Relaxed structures: Im-3m Ta(110) on F-43m CuBr(110)

6 cells of Ta(110) on 2 of CuBr(110), with [1-1-1] along [001]; the film is strained by −1.4% and −1.4% in the plane and +1.7% along its normal. The learned potential PET-MAD placed the film on the substrate, for up to three pairs of terminations. DFT then relaxed up to 6 Å on each side of the interface, with the rest of the substrate held and the rest of the film rigid, and the same atoms of each slab alone.

The interface (Br24Cu24Ta30), relaxed in r2SCAN+rVV10:
78
Lattice="0 5.6236 0 -7.953 0 0 0 0 48" pbc="T T F"
Br -7.931 3.847 7.361
Br -3.954 3.847 7.361
Cu -5.94 3.304 8.626
Cu -1.964 3.304 8.626
Cu -7.935 5.019 9.404
Cu -3.959 5.019 9.404
Br -5.949 1.003 9.505
Br -1.973 1.003 9.505
Cu -5.96 2.685 11.185
Cu -1.983 2.685 11.185
Br -7.948 4.041 11.608
Br -3.971 4.041 11.608
Cu -3.976 0 13.439
Cu 0 0 13.439
Br -5.965 1.406 13.439
Br -1.988 1.406 13.439
Cu -5.965 2.812 15.427
Cu -1.988 2.812 15.427
Br -3.976 4.218 15.427
Br 0 4.218 15.427
Cu -3.976 0 17.415
Cu 0 0 17.415
Br -5.965 1.406 17.415
Br -1.988 1.406 17.415
Cu -5.965 2.812 19.404
Cu -1.988 2.812 19.404
Br -3.976 4.218 19.404
Br 0 4.218 19.404
Cu -3.976 0 21.392
Cu 0 0 21.392
Br -5.965 1.406 21.392
Br -1.988 1.406 21.392
Cu -5.965 2.812 23.38
Cu -1.988 2.812 23.38
Br -3.976 4.218 23.38
Br 0 4.218 23.38
Cu -0.066 0.118 25.238
Cu -3.984 0.226 25.196
Br -6.026 1.476 25.436
Br -1.989 1.492 25.392
Br -3.814 4.106 26.97
Cu -5.994 3.337 27.253
Br -0.267 4.181 27.255
Br -2.214 0.992 29.122
Br -6.457 1.527 29.091
Cu -1.705 3.661 29.341
Cu -4.359 4.118 29.295
Cu -6.932 4.573 29.354
Ta -0.359 1.297 31.167
Ta -5.646 0.266 31.34
Ta -3.016 2.314 31.324
Ta -5.66 3.136 31.315
Ta -3.001 5.067 31.321
Ta -0.358 4.103 31.535
Ta -1.656 0.368 33.64
Ta -7.014 2.219 33.642
Ta -4.335 1.292 33.687
Ta -1.723 3.17 33.704
Ta -4.337 4.103 33.671
Ta -6.949 5.038 33.706
Ta -5.662 0.354 36.029
Ta -0.36 1.291 36.029
Ta -3.011 2.229 36.029
Ta -5.662 3.166 36.029
Ta -0.36 4.103 36.029
Ta -3.011 5.04 36.029
Ta -1.686 0.355 38.422
Ta -4.337 1.292 38.422
Ta -6.988 2.229 38.422
Ta -1.686 3.167 38.422
Ta -4.337 4.104 38.422
Ta -6.988 5.041 38.422
Ta -5.662 0.352 40.668
Ta -0.36 1.289 40.668
Ta -3.011 2.226 40.668
Ta -5.662 3.164 40.668
Ta -0.36 4.101 40.668
Ta -3.011 5.038 40.668

The strained slab of Im-3m Ta(110) alone (Ta30), relaxed in r2SCAN+rVV10:
30
Lattice="0 5.6236 0 -7.953 0 0 0 0 22.4" pbc="T T F"
Ta -5.681 0.356 6.589
Ta -0.379 1.294 6.589
Ta -3.031 2.231 6.589
Ta -5.682 3.168 6.589
Ta -0.38 4.105 6.589
Ta -3.031 5.043 6.588
Ta -1.705 0.356 8.861
Ta -4.356 1.293 8.861
Ta -7.007 2.23 8.861
Ta -1.705 3.168 8.861
Ta -4.356 4.105 8.861
Ta -7.007 5.042 8.861
Ta -5.681 0.355 11.202
Ta -0.379 1.293 11.202
Ta -3.03 2.23 11.202
Ta -5.681 3.167 11.202
Ta -0.379 4.104 11.202
Ta -3.03 5.042 11.202
Ta -1.705 0.356 13.594
Ta -4.356 1.293 13.594
Ta -7.007 2.231 13.594
Ta -1.705 3.168 13.594
Ta -4.356 4.105 13.594
Ta -7.007 5.043 13.594
Ta -5.682 0.353 15.84
Ta -0.38 1.29 15.84
Ta -3.031 2.228 15.84
Ta -5.682 3.165 15.84
Ta -0.38 4.102 15.84
Ta -3.031 5.04 15.84
